Relaxed structures from a DFT study of HF adsorbed on bare cubic TaN(100), distorted

They can include metastable forms and reference structures, such as a clean host or a free molecule. Learned potentials proposed many of the starting structures, and made any amorphous part.

A slab (FHN48Ta48), relaxed in r2SCAN+rVV10 with the first 32 atoms held:
98
Lattice="12.4087 0 0 0 12.4087 0 0 0 22" pbc="T T F"
N 0 0 5
N 3.102 0 5
N 6.204 0 5
N 9.306 0 5
Ta 1.551 1.551 5
Ta 4.653 1.551 5
Ta 7.755 1.551 5
Ta 10.858 1.551 5
N 0 3.102 5
N 3.102 3.102 5
N 6.204 3.102 5
N 9.306 3.102 5
Ta 1.551 4.653 5
Ta 4.653 4.653 5
Ta 7.755 4.653 5
Ta 10.858 4.653 5
N 0 6.204 5
N 3.102 6.204 5
N 6.204 6.204 5
N 9.306 6.204 5
Ta 1.551 7.755 5
Ta 4.653 7.755 5
Ta 7.755 7.755 5
Ta 10.858 7.755 5
N 0 9.306 5
N 3.102 9.306 5
N 6.204 9.306 5
N 9.306 9.306 5
Ta 1.551 10.858 5
Ta 4.653 10.858 5
Ta 7.755 10.858 5
Ta 10.858 10.858 5
N 7.743 1.746 7.036
Ta 2.962 0.025 7.114
N 4.658 1.382 7.142
N 10.816 1.368 7.098
N 1.539 1.73 7.127
Ta 3.245 3.087 7.116
N 7.756 4.447 7.094
N 1.559 4.486 7.146
N 4.649 4.811 7.124
N 10.804 4.827 7.112
Ta 2.958 6.21 7.115
Ta 9.1 6.189 7.145
N 10.815 7.567 7.104
N 1.544 7.92 7.14
N 7.819 7.941 7.106
Ta 3.247 9.272 7.113
N 1.581 10.69 7.145
N 7.81 10.671 7.098
N 4.631 11.006 7.13
N 10.808 11.053 7.101
Ta 6.356 0.014 7.211
Ta 9.081 0.025 7.169
Ta 9.489 3.09 7.159
Ta 12.248 3.107 7.191
Ta 0.082 6.195 7.238
Ta 6.354 6.202 7.211
N 4.655 7.566 7.157
Ta 6.121 9.288 7.222
Ta 9.534 9.308 7.16
Ta 12.264 9.312 7.189
Ta 0.086 12.406 7.222
Ta 6.076 3.056 7.314
Ta 1.428 1.43 9.228
Ta 10.984 1.469 9.217
Ta 4.73 4.535 9.215
Ta 7.678 4.695 9.198
Ta 10.969 4.726 9.224
Ta 1.414 4.756 9.242
Ta 1.425 7.633 9.237
Ta 10.964 7.672 9.223
Ta 7.635 7.822 9.225
Ta 4.779 10.724 9.229
Ta 7.637 10.753 9.214
Ta 10.969 10.94 9.219
Ta 1.418 10.96 9.239
N 3.057 3.105 9.316
N 9.344 3.1 9.332
Ta 4.778 7.854 9.252
N 3.106 9.291 9.347
N 3.079 12.385 9.33
Ta 7.7 1.537 9.382
Ta 4.723 1.633 9.433
N 3.088 6.195 9.357
N 9.269 6.218 9.407
N 9.34 9.299 9.358
N 9.302 12.37 9.363
N 0.018 3.102 9.537
N 0.029 9.298 9.538
N 6.16 12.364 9.484
N 6.302 3.143 9.64
N 6.154 6.203 9.578
N 12.38 6.204 9.911
N 6.226 9.294 9.924
N 12.387 12.4 9.915
H 7.771 1.401 11.152
F 4.531 1.62 11.326

A slab (FHN48Ta48), relaxed in rev-vdW-DF2 with the first 32 atoms held:
98
Lattice="12.4534 0 0 0 12.4534 0 0 0 22.0792" pbc="T T F"
N 0 0 5.018
N 3.113 0 5.018
N 6.226 0 5.018
N 9.339 0 5.018
Ta 1.557 1.557 5.018
Ta 4.67 1.557 5.018
Ta 7.783 1.557 5.018
Ta 10.897 1.557 5.018
N 0 3.113 5.018
N 3.113 3.113 5.018
N 6.226 3.113 5.018
N 9.339 3.113 5.018
Ta 1.557 4.67 5.018
Ta 4.67 4.67 5.018
Ta 7.783 4.67 5.018
Ta 10.897 4.67 5.018
N 0 6.226 5.018
N 3.113 6.226 5.018
N 6.226 6.226 5.018
N 9.339 6.226 5.018
Ta 1.557 7.783 5.018
Ta 4.67 7.783 5.018
Ta 7.783 7.783 5.018
Ta 10.897 7.783 5.018
N 0 9.339 5.018
N 3.113 9.339 5.018
N 6.226 9.339 5.018
N 9.339 9.339 5.018
Ta 1.557 10.897 5.018
Ta 4.67 10.897 5.018
Ta 7.783 10.897 5.018
Ta 10.897 10.897 5.018
N 10.882 1.371 7.144
N 7.772 1.734 7.067
N 7.8 4.49 7.143
N 10.883 7.607 7.149
N 7.809 10.719 7.144
Ta 2.974 0.013 7.159
Ta 9.151 0.017 7.192
N 4.674 1.391 7.159
N 1.563 1.731 7.151
Ta 3.272 3.104 7.157
Ta 9.499 3.092 7.181
Ta 12.32 3.114 7.238
N 1.569 4.498 7.165
N 4.663 4.839 7.154
N 10.861 4.836 7.157
Ta 2.966 6.229 7.165
Ta 6.359 6.23 7.248
Ta 9.167 6.233 7.168
N 4.666 7.604 7.17
N 1.555 7.947 7.16
N 7.813 7.97 7.158
Ta 3.26 9.321 7.156
Ta 9.529 9.342 7.179
Ta 12.329 9.346 7.234
N 1.583 10.729 7.168
N 4.657 11.053 7.154
N 10.874 11.082 7.151
Ta 6.365 0.024 7.258
Ta 6.104 3.08 7.29
Ta 0.101 6.217 7.262
Ta 6.123 9.33 7.254
Ta 0.108 12.45 7.251
Ta 1.461 1.473 9.258
Ta 10.99 1.54 9.257
Ta 4.744 4.606 9.252
Ta 1.459 4.745 9.271
Ta 7.712 4.722 9.253
Ta 10.98 4.683 9.267
Ta 1.462 7.708 9.268
Ta 4.757 7.84 9.276
Ta 7.701 7.783 9.27
Ta 10.974 7.768 9.264
Ta 4.761 10.799 9.258
Ta 7.704 10.862 9.253
Ta 10.973 10.914 9.261
Ta 1.45 10.956 9.273
Ta 7.749 1.536 9.42
N 3.083 3.128 9.368
N 9.377 3.121 9.408
N 3.11 6.226 9.427
N 3.108 9.329 9.414
N 9.368 9.334 9.435
N 3.098 12.43 9.385
N 9.344 12.422 9.421
Ta 4.731 1.611 9.457
N 9.318 6.235 9.452
N 6.189 12.416 9.542
N 0.029 3.115 9.617
N 6.3 3.145 9.611
N 0.022 9.334 9.629
N 6.187 6.229 9.651
N 12.413 6.229 9.767
N 6.264 9.325 9.76
N 12.417 12.446 9.77
H 7.81 1.427 11.204
F 4.55 1.623 11.364

A slab (FHN48Ta48), relaxed in vdW-DF2 with the first 32 atoms held:
98
Lattice="12.7711 0 0 0 12.7711 0 0 0 22.6424" pbc="T T F"
N 0 0 5.146
N 3.193 0 5.146
N 6.385 0 5.146
N 9.578 0 5.146
Ta 1.596 1.596 5.146
Ta 4.789 1.596 5.146
Ta 7.981 1.596 5.146
Ta 11.175 1.596 5.146
N 0 3.193 5.146
N 3.193 3.193 5.146
N 6.385 3.193 5.146
N 9.578 3.193 5.146
Ta 1.596 4.789 5.146
Ta 4.789 4.789 5.146
Ta 7.981 4.789 5.146
Ta 11.175 4.789 5.146
N 0 6.385 5.146
N 3.193 6.385 5.146
N 6.385 6.385 5.146
N 9.578 6.385 5.146
Ta 1.596 7.981 5.146
Ta 4.789 7.981 5.146
Ta 7.981 7.981 5.146
Ta 11.175 7.981 5.146
N 0 9.578 5.146
N 3.193 9.578 5.146
N 6.385 9.578 5.146
N 9.578 9.578 5.146
Ta 1.596 11.175 5.146
Ta 4.789 11.175 5.146
Ta 7.981 11.175 5.146
Ta 11.175 11.175 5.146
N 7.983 1.779 7.24
Ta 3.138 0.143 7.338
N 11.122 1.431 7.33
N 4.897 1.454 7.349
Ta 3.259 3.044 7.333
N 7.993 4.557 7.335
N 4.749 4.857 7.347
N 11.096 4.979 7.344
Ta 3.121 6.509 7.336
N 11.113 7.804 7.336
N 8.034 8.138 7.323
Ta 3.258 9.426 7.331
N 8.037 10.97 7.336
N 4.738 11.247 7.348
N 11.105 11.375 7.327
Ta 9.325 0.004 7.383
N 1.488 1.743 7.362
Ta 9.786 3.195 7.372
Ta 12.572 3.223 7.395
N 1.642 4.688 7.358
Ta 6.565 6.34 7.43
Ta 9.334 6.354 7.363
N 4.879 7.804 7.404
N 1.492 8.119 7.377
Ta 9.818 9.588 7.373
Ta 12.583 9.6 7.4
N 1.651 11.074 7.354
Ta 6.584 12.757 7.409
Ta 0.037 0.001 7.506
Ta 0.034 6.384 7.515
Ta 6.337 9.537 7.508
Ta 6.311 3.124 7.6
Ta 11.335 1.484 9.547
Ta 4.872 4.623 9.53
Ta 7.86 4.758 9.529
Ta 1.437 4.927 9.544
Ta 4.93 10.989 9.53
Ta 7.825 10.991 9.547
Ta 1.451 11.318 9.537
Ta 11.318 11.302 9.546
Ta 1.452 1.449 9.557
N 3.17 3.186 9.579
N 9.578 3.156 9.566
Ta 11.32 4.913 9.556
N 3.158 6.362 9.608
N 9.55 6.377 9.626
Ta 1.448 7.83 9.567
Ta 11.305 7.872 9.553
Ta 4.933 8.098 9.586
Ta 7.836 8.058 9.552
N 3.212 9.55 9.599
N 9.584 9.559 9.592
N 3.16 12.753 9.59
N 9.585 12.757 9.602
Ta 7.92 1.593 9.715
N 6.334 12.697 9.726
Ta 4.867 1.675 9.772
N 0.016 3.203 9.778
N 6.328 6.36 9.824
N 0.029 9.582 9.779
N 6.462 3.227 10.037
N 12.746 6.39 10.301
N 6.396 9.547 10.31
N 12.757 12.766 10.298
H 7.962 1.424 11.495
F 4.659 1.614 11.702

A slab (FHN48Ta48), relaxed in RPBE with the first 32 atoms held:
98
Lattice="12.5552 0 0 0 12.5552 0 0 0 22.2596" pbc="T T F"
N 0 0 5.059
N 3.139 0 5.059
N 6.277 0 5.059
N 9.416 0 5.059
Ta 1.569 1.569 5.059
Ta 4.708 1.569 5.059
Ta 7.846 1.569 5.059
Ta 10.986 1.569 5.059
N 0 3.139 5.059
N 3.139 3.139 5.059
N 6.277 3.139 5.059
N 9.416 3.139 5.059
Ta 1.569 4.708 5.059
Ta 4.708 4.708 5.059
Ta 7.846 4.708 5.059
Ta 10.986 4.708 5.059
N 0 6.277 5.059
N 3.139 6.277 5.059
N 6.277 6.277 5.059
N 9.416 6.277 5.059
Ta 1.569 7.846 5.059
Ta 4.708 7.846 5.059
Ta 7.846 7.846 5.059
Ta 10.986 7.846 5.059
N 0 9.416 5.059
N 3.139 9.416 5.059
N 6.277 9.416 5.059
N 9.416 9.416 5.059
Ta 1.569 10.986 5.059
Ta 4.708 10.986 5.059
Ta 7.846 10.986 5.059
Ta 10.986 10.986 5.059
N 7.831 1.756 7.115
Ta 3.003 0.022 7.207
N 4.714 1.402 7.222
N 10.952 1.39 7.189
N 1.567 1.749 7.21
Ta 3.287 3.125 7.21
Ta 9.585 3.121 7.248
N 1.583 4.539 7.227
N 7.854 4.516 7.187
N 4.7 4.874 7.207
N 10.933 4.875 7.203
Ta 2.995 6.283 7.212
Ta 9.225 6.275 7.234
N 4.704 7.662 7.237
N 10.952 7.667 7.193
N 1.565 8.011 7.222
N 7.902 8.035 7.198
Ta 3.28 9.386 7.207
N 1.602 10.818 7.228
N 7.895 10.805 7.187
N 4.684 11.136 7.213
N 10.943 11.176 7.192
Ta 6.418 0.02 7.302
Ta 9.206 0.025 7.26
Ta 12.41 3.144 7.275
Ta 0.08 6.268 7.301
Ta 6.413 6.282 7.29
Ta 6.195 9.399 7.286
Ta 9.63 9.419 7.25
Ta 12.423 9.423 7.275
Ta 0.086 12.552 7.285
Ta 6.153 3.095 7.37
Ta 1.442 1.455 9.327
Ta 11.104 1.496 9.324
Ta 4.785 4.614 9.314
Ta 1.435 4.811 9.342
Ta 7.767 4.756 9.309
Ta 11.088 4.779 9.333
Ta 1.445 7.732 9.339
Ta 11.083 7.771 9.331
Ta 7.738 7.898 9.334
Ta 4.834 10.852 9.328
Ta 7.736 10.895 9.319
Ta 1.434 11.086 9.342
Ta 11.088 11.066 9.326
N 3.102 3.151 9.439
Ta 4.831 7.936 9.352
Ta 4.772 1.647 9.549
Ta 7.805 1.557 9.498
N 9.46 3.143 9.464
N 3.12 6.273 9.492
N 9.376 6.29 9.543
N 3.151 9.401 9.477
N 9.45 9.411 9.493
N 3.104 12.534 9.454
N 9.414 12.518 9.502
N 6.236 12.511 9.606
N 0.011 3.142 9.661
N 6.361 3.179 9.725
N 6.236 6.279 9.717
N 0.02 9.41 9.664
N 12.525 6.279 10
N 6.307 9.401 10.001
N 12.531 12.548 10.008
H 7.865 1.435 11.282
F 4.587 1.644 11.47
